Relaxed structures from a DFT study of Ga on Hf's site near the interface of amorphous HfO2 on amorphous InGaZn4O7

They can include metastable forms and reference structures, such as a clean host or a free molecule. Learned potentials proposed many of the starting structures, and made any amorphous part.

A periodic cell (Ga23Hf79In22O314Zn88, net moment 1 μB), relaxed in HSE06:
526
Lattice="11 11 0 -11 11 0 0 0 26.5684" pbc="T T T"
O -6.642 8.62 0.131
O 4.394 8.64 0.193
O -0.066 18.104 0.547
O 2.977 6.511 0.644
O -0.032 7.112 0.559
O 2.917 17.48 0.662
In 1.424 2.535 0.876
O -4.246 8.958 0.899
O 6.791 8.961 0.9
O -1.297 9.479 0.867
In 1.467 13.487 0.853
O -1.28 20.494 0.865
Zn -3.671 7.095 1.118
Zn 0.16 10.758 1.067
Zn -3.648 18.096 1.123
Zn 0.178 21.777 1.058
O -4.847 5.542 1.326
O -4.832 16.546 1.287
Zn -5.094 12.774 1.407
Zn 5.907 12.786 1.424
O 1.347 4.505 1.478
Zn -8.155 8.367 1.46
Zn 2.85 8.365 1.484
O -5.87 10.973 1.489
O 5.159 10.975 1.518
O 1.265 15.45 1.466
O -9.156 9.953 1.578
O 1.851 9.957 1.553
In -3.026 10.492 1.551
In 7.992 10.497 1.583
O -0.141 1.579 2.029
Zn 4.426 6.028 1.966
O -0.128 12.561 2.017
Zn 4.409 17.038 1.97
Zn -0.823 7.9 2.191
Zn -7.692 11.071 2.192
Zn 3.322 11.062 2.181
Zn -0.815 18.922 2.185
O -3.173 12.415 2.269
O 7.823 12.414 2.309
Zn -5.479 9.146 2.487
Zn 5.537 9.141 2.487
O -8.387 12.873 2.478
O 2.633 12.867 2.472
O -5.595 14.224 2.555
O 5.419 14.213 2.599
O -2.104 4.115 2.7
Zn -4.085 4.376 2.715
O -2.094 15.106 2.659
Zn -4.075 15.359 2.67
Ga -1.701 2.354 2.782
O -2.567 7.228 2.784
Ga -1.692 13.344 2.753
O -2.555 18.232 2.776
O -6.774 7.806 2.884
O 4.241 7.803 2.891
Zn 1.493 5.182 3.228
Zn 1.486 16.166 3.203
O 3.481 5.413 3.611
O -3.95 9.94 3.551
O 7.048 9.94 3.57
O 3.461 16.41 3.605
Zn 0.991 1.848 3.738
O 0.119 6.5 3.674
Zn 0.992 12.841 3.719
In -7.25 14.208 3.717
In 3.75 14.207 3.734
O 0.126 17.502 3.652
O -0.737 9.163 3.917
O -0.74 20.165 3.921
O -7.014 10.583 4.03
O 3.996 10.587 4.026
In -1.95 5.696 4.14
In -1.938 16.683 4.106
O 1.744 3.532 4.44
Zn -2.785 8.662 4.421
Zn 8.219 8.655 4.411
Zn -5.205 11.195 4.401
Zn 5.793 11.225 4.404
O 1.739 14.522 4.427
O -1.031 1.877 4.51
O -1.03 12.873 4.489
O -3.902 4.881 4.636
Ga 3.624 7.044 4.607
O 2.191 8.358 4.583
O -3.889 15.872 4.586
Ga 3.618 18.032 4.618
O 2.191 19.346 4.591
Zn -0.855 10.935 4.727
Zn 10.145 10.938 4.734
Ga 0.407 7.952 4.78
Ga 0.407 18.945 4.774
O -5.96 13.066 5.01
O -9.726 11.296 5.106
O 1.284 11.306 5.099
O 5.026 13.083 5.05
Ga -8.264 10.021 5.179
Ga 2.741 10.032 5.174
Zn -4.61 14.354 5.459
Zn 6.378 14.37 5.515
O -2.705 7.19 5.677
O -5.948 7.382 5.712
O 5.06 7.389 5.703
O -2.702 18.179 5.651
O -0.938 15.952 5.845
Zn 1.054 4.679 5.912
O -0.945 4.959 5.875
Zn 1.064 15.677 5.9
Zn -4.455 17.145 6.048
Zn -1.424 3.058 6.112
Zn -4.463 6.154 6.097
O -2.09 10.418 6.116
O 8.901 10.428 6.122
Zn -1.413 14.053 6.089
O 2.391 6.104 6.218
O 2.394 17.081 6.232
O -4.979 10.819 6.382
O 6.018 10.862 6.393
O 0.096 7.937 6.584
O 0.092 18.934 6.578
Ga 1.199 1.334 6.664
Zn -6.308 12.287 6.739
Ga 1.206 12.346 6.654
O -3.209 13.416 6.714
Zn -5.667 8.953 6.829
Zn 5.368 8.987 6.754
Zn 4.688 12.328 6.788
O 7.78 13.427 6.753
O -5.593 15.526 6.839
O 0.472 2.979 6.92
O -7.72 9.483 6.895
O 3.299 9.502 6.887
O 0.484 13.992 6.92
O 5.378 15.516 6.908
Ga -3.316 11.502 6.951
Ga 7.691 11.519 6.961
In -1.523 6.572 7.341
In -1.518 17.563 7.307
Zn 3.746 5.307 7.384
Zn -0.814 9.572 7.379
O -8.124 12.106 7.393
O 2.868 12.128 7.414
Zn -0.813 20.57 7.359
Zn 2.009 7.685 7.531
Zn 3.729 16.329 7.475
Zn 2.015 18.673 7.55
O 0.114 0.298 7.729
O 0.142 11.291 7.72
O -3.349 5.541 8.013
O -3.33 16.531 7.968
O -4.694 8.324 8.419
O 6.355 8.354 8.356
O -5.702 13.03 8.433
In -4.373 14.665 8.379
Ga -8.324 10.446 8.488
Ga 2.679 10.463 8.482
O 5.246 13.05 8.526
In 6.587 14.692 8.456
Zn 0.672 3.885 8.708
O -0.291 5.571 8.743
Zn 0.658 14.904 8.714
O -0.308 16.586 8.733
O -1.628 19.399 8.734
O 2.65 4.129 8.761
O 3.527 6.911 8.774
O -1.603 8.393 8.755
O -3.268 11.266 8.751
O 7.693 11.275 8.769
O 3.499 17.884 8.779
O 1.482 9.092 8.854
O 2.619 15.158 8.926
O 1.459 20.09 8.864
Zn -7.64 13.353 9.15
Zn 3.332 13.368 9.235
Ga 0.279 11.93 9.448
Ga 0.258 0.933 9.462
Zn 4.649 8.36 9.465
In -4.225 6.505 9.635
Zn -6.409 8.304 9.649
O -6.801 10.227 9.617
O 4.209 10.257 9.605
Zn 5.747 11.555 9.629
In -4.221 17.465 9.584
Zn -5.299 11.611 9.689
O -0.264 2.614 9.841
In -3.294 9.37 9.816
In 7.684 9.358 9.813
O -8.939 11.792 9.817
O 2.076 11.781 9.848
O -0.281 13.601 9.805
O -5.602 15.894 9.955
O 5.378 15.95 10.07
In 3.346 5.491 10.299
In -0.049 8.948 10.302
In -0.121 19.943 10.251
O -0.853 10.892 10.387
O 10.111 10.888 10.387
Zn -2.703 12.369 10.402
O -3.572 14.144 10.365
O 7.367 14.139 10.426
In 3.319 16.557 10.435
Ga -0.686 5.925 10.474
Zn 8.255 12.365 10.463
Ga -0.725 16.933 10.463
O 6.083 7.975 10.845
O -2.532 6.123 10.892
O -4.786 8.063 10.931
O -6.785 12.979 10.917
O -2.564 17.123 10.885
O 0.53 7.142 11.09
O -4.061 11.019 11.085
O 6.898 11 11.112
O 4.073 13.121 11.079
O 0.483 18.165 11.074
Zn -5.378 14.333 11.283
Zn 5.567 14.387 11.391
O -2.019 8.888 11.496
In -7.659 10.984 11.511
O -2.086 19.872 11.489
Zn -2.554 4.279 11.643
O -7.266 7.322 11.606
In 3.339 10.976 11.556
Zn -2.566 15.285 11.658
O -0.542 15.576 11.714
Zn -0.176 2.667 11.797
O -0.544 4.588 11.761
Zn -0.225 13.645 11.76
O 2.455 4.451 11.851
O 1.605 9.802 11.946
O 3.716 6.91 11.968
O -9.415 9.917 11.978
O 2.415 15.726 12.149
Zn 2.018 19.046 12.106
Zn 2.052 7.941 12.223
Zn -1.543 10.647 12.235
Zn 9.424 10.624 12.242
O -1.891 12.627 12.291
O 9.114 12.624 12.297
Zn -8.143 13.641 12.374
Zn 2.738 13.719 12.389
Zn -2.698 7.418 12.544
Ga 5.175 7.93 12.549
Ga -5.829 8.024 12.585
O 4.709 9.699 12.568
Zn -2.727 18.39 12.572
O -6.266 9.835 12.657
Zn -4.561 10.806 12.925
O 1.082 1.936 13.023
Zn 6.342 10.773 12.962
O 1.039 12.86 12.953
O -5.837 14.935 13.07
Zn 0.558 16.499 13.084
Zn 3.564 5.215 13.248
Zn 0.302 5.588 13.216
O 5.147 15.021 13.214
O -4.465 7.032 13.411
O 6.502 6.995 13.435
O -7.286 12.085 13.383
O 3.744 11.886 13.485
O -2.811 4.113 13.566
O -2.824 15.12 13.578
Zn 1.082 10.84 13.703
Zn -9.952 10.916 13.717
O 1.45 18.171 13.725
O 1.385 7.096 13.821
O -4.385 12.596 13.793
O 6.541 12.62 13.796
Zn 3.479 15.983 13.811
O -1.436 6.677 13.924
O -0.807 10.006 13.892
Ga -2.681 13.299 13.868
Ga 8.269 13.281 13.853
O -1.419 17.679 13.87
O -0.787 21.001 13.878
Zn -4.488 5.102 13.966
Zn -4.573 16.025 14.059
Zn -0.197 8.184 14.348
O -3.84 9.594 14.28
O 7.199 9.591 14.262
Zn -0.24 19.151 14.299
O 2.931 14.141 14.411
O -6.507 8.134 14.625
Zn -6.925 10.313 14.588
Hf -6.127 13.25 14.628
O -0.067 15.285 14.625
O 3.026 3.247 14.698
O -0.106 4.285 14.724
Zn 4.018 10.21 14.67
Hf 4.799 13.198 14.7
O 4.514 8.246 14.808
O 2.134 9.641 14.908
O -8.781 9.775 14.919
Hf 1.149 2.725 15.025
O 3.367 5.784 15.001
Hf 1.091 13.666 14.985
O 9.278 12.541 15.194
O -1.665 12.566 15.213
Hf -1.751 5.275 15.43
Hf 8.738 10.334 15.377
Hf -2.276 10.375 15.363
Hf -1.711 16.284 15.361
Hf 2.563 18.731 15.407
Hf -4.529 7.852 15.506
O 3.03 16.755 15.521
O -3.756 5.911 15.626
Hf 2.605 7.6 15.573
Hf 6.479 7.851 15.569
O 0.998 11.825 15.565
O -10.032 11.891 15.61
O -3.692 16.92 15.608
O -5.681 14.84 15.873
O -6.228 11.7 15.966
O 4.745 11.705 16.049
O -2.574 8.374 16.086
O 5.033 14.77 16.069
O 0.633 18.937 16.115
O -2.525 19.375 16.134
O -2.849 3.777 16.247
O 0.611 7.949 16.183
O -2.77 14.801 16.285
O -3.489 11.503 16.533
Hf 3.421 4.616 16.642
O -0.802 10.033 16.641
O 7.529 11.448 16.561
O -0.725 21.017 16.605
O 1.782 14.288 16.808
O 1.747 3.414 16.876
Hf 1.308 10.243 16.857
Hf -9.682 10.311 16.885
O -5.633 6.584 17.019
O -5.18 9.122 16.961
O 5.867 9.136 17.023
O 5.538 6.624 17.083
O -1.224 6.056 17.212
O -8.106 8.758 17.187
O 2.942 8.985 17.192
Hf 8.69 13.066 17.215
Hf 3.331 15.6 17.19
O -1.156 17.044 17.151
O 2.967 6.462 17.343
Hf -2.305 13.093 17.266
Hf -4.46 4.698 17.384
Hf -1.004 8.082 17.388
Hf -4.411 15.788 17.379
Hf -0.908 19.064 17.44
Hf 5.824 11.048 17.669
Hf -5.172 11.087 17.654
O -0.837 3.512 18.092
O 1.891 11.68 18.088
O -9.101 11.754 18.094
O -0.772 14.497 18.096
Hf -6.541 7.928 18.189
Hf 4.372 7.937 18.213
O -0.919 1.028 18.311
O -0.879 12.023 18.319
O 7.171 13.819 18.3
O -6.323 15.286 18.294
O -3.81 13.888 18.352
O 2.972 17.223 18.37
Hf 0.845 2.356 18.547
Hf 0.879 13.277 18.523
O 4.853 15.253 18.541
O 0.318 9.231 18.639
O 0.359 20.376 18.617
O -3.37 5.76 18.779
O -3.291 16.801 18.779
O -2.282 8.639 18.924
O -6.268 9.879 18.959
O 4.743 9.893 18.994
O 7.446 11.25 19.026
O -3.529 11.3 18.999
O -2.205 19.665 18.955
O -5.982 12.491 19.155
O 2.304 14.791 19.2
Hf -1.441 16.093 19.199
Hf -1.522 5.05 19.258
O 5.067 12.493 19.263
O 2.1 3.742 19.416
O 0.312 17.849 19.391
O 0.576 6.633 19.614
Hf -1.649 10.584 19.59
Hf 9.316 10.621 19.571
O 5.736 7.437 19.778
O -5.396 7.423 19.852
Hf -6.925 14.274 19.953
O 3.112 7.749 20.118
Hf 4.143 14.201 20.13
Hf 1.848 16.667 20.103
Hf -3.373 7.681 20.312
Hf 1.167 8.55 20.282
Hf 7.125 12.943 20.287
Hf -3.848 12.991 20.321
Hf -3.319 18.669 20.304
O -2.456 3.567 20.374
Ga 1.553 5.265 20.439
O -2.375 14.619 20.411
Hf 1.027 19.733 20.364
O -8.648 10.285 20.529
Hf -6.701 10.989 20.524
O 0.609 12.955 20.524
O 0.478 1.957 20.561
O 2.382 10.253 20.581
Hf 4.316 10.951 20.569
O -0.055 15.633 20.749
O 2.727 18.561 20.663
O -0.246 4.561 20.903
O -2.048 12.103 20.852
O 8.881 12.063 20.896
O -1.982 17.381 20.923
O -2.04 6.405 20.951
O -0.125 10.228 21.025
O -5.211 14.435 21.027
O -0.172 21.312 21.046
O 3.391 5.071 21.051
O -7.756 12.672 21.116
O 3.268 12.64 21.192
O 5.853 14.363 21.16
O 3.529 15.96 21.23
O -2.678 9.497 21.282
O 8.28 9.481 21.336
O -4.9 11.507 21.397
Hf 4.646 7.436 21.5
O 6.125 11.492 21.471
Hf -0.994 13.7 21.557
Hf -1.134 2.687 21.66
Hf -6.342 7.398 21.689
Hf 1.537 11.616 21.819
Hf -9.486 11.691 21.773
O -6.34 9.448 21.886
O 4.702 9.438 21.919
O -0.027 7.924 22.097
O -0.088 19.006 22.099
O 6.658 7.861 22.183
O -4.326 7.999 22.174
O 1.358 16.95 22.327
O 1.386 5.877 22.402
Hf -0.783 16.854 22.445
O 5.347 5.732 22.55
Hf -0.825 5.882 22.522
O -5.238 5.881 22.65
O -3.3 13.465 22.631
Hf 6.57 9.988 22.715
Hf -4.468 10.054 22.714
O 7.877 13.555 22.733
Hf -1.14 9.801 22.813
Hf 9.83 9.878 22.845
O -0.194 12.108 22.933
Hf -4.486 15.07 22.908
O -0.195 1.128 22.977
O 1.644 9.692 23.027
O -9.333 9.752 22.986
O 1.636 14.299 23.005
Hf 6.501 15.052 22.993
O 1.838 3.438 23.051
Hf 3.321 5.014 23.09
O 3.481 7.259 23.244
O -0.838 14.936 23.195
Hf 2.899 15.682 23.174
O -0.63 3.883 23.292
O -2.926 16.516 23.3
O 3.524 18.241 23.369
O -2.718 5.44 23.462
Hf 1.466 7.679 23.531
Hf 1.49 18.728 23.468
O -2.744 10.83 23.563
O 8.235 10.884 23.583
O -6.394 14.467 23.631
O -8.728 12.136 23.732
O 4.572 14.492 23.651
O -2.152 8.184 23.767
O 2.316 12.002 23.773
O -2.243 19.315 23.842
Hf -3.917 7.063 24.093
O -5.295 11.561 24.207
Hf -3.9 18.092 24.152
O 5.708 11.602 24.274
Hf 0.518 2.465 24.525
O -4.963 8.869 24.503
O 5.95 8.86 24.518
Hf 0.505 13.418 24.492
O -0.09 17.716 24.471
O -0.059 6.66 24.551
Hf -3.297 12.475 24.617
O -0.21 9.582 24.71
Hf 7.731 12.5 24.684
O -0.212 20.627 24.693
Zn -1.87 4.111 24.948
O 2.509 5.728 24.869
Hf -9.183 10.459 24.936
Hf -6.981 12.916 24.866
Hf 4.032 12.877 24.863
O -3.816 14.588 24.93
Zn -1.892 15.069 24.934
O 2.41 16.683 24.885
Hf 1.822 10.43 24.979
O 7.146 14.566 24.994
O -1.499 13.048 25.077
O -1.477 2.085 25.155
O 5.546 6.097 25.194
O -5.444 6.116 25.258
O 2.18 8.43 25.294
O 2.132 19.447 25.265
Hf -7.133 7.161 25.482
Hf 3.917 7.246 25.478
O 2.359 13.887 25.599
O 2.385 2.88 25.651
Hf -1.176 8.067 25.669
O -7.366 11.02 25.676
O -0.053 15.08 25.726
Hf -1.161 19.097 25.652
O -0.003 4.071 25.823
O 3.635 11.019 25.757
O -2.839 6.979 25.913
O -2.805 17.949 25.915
O 0.797 0.856 26.04
Hf -5.47 10.173 26.049
O 0.785 11.851 26.043
Hf 5.542 10.204 26.081
Zn -5.09 15.401 26.238
O -3.752 11.375 26.299
O 7.268 11.389 26.344
O -5.864 13.592 26.342
Zn 5.87 15.4 26.276
Hf 1.121 5.642 26.395
O 5.067 13.598 26.389
Hf 1.051 16.611 26.413
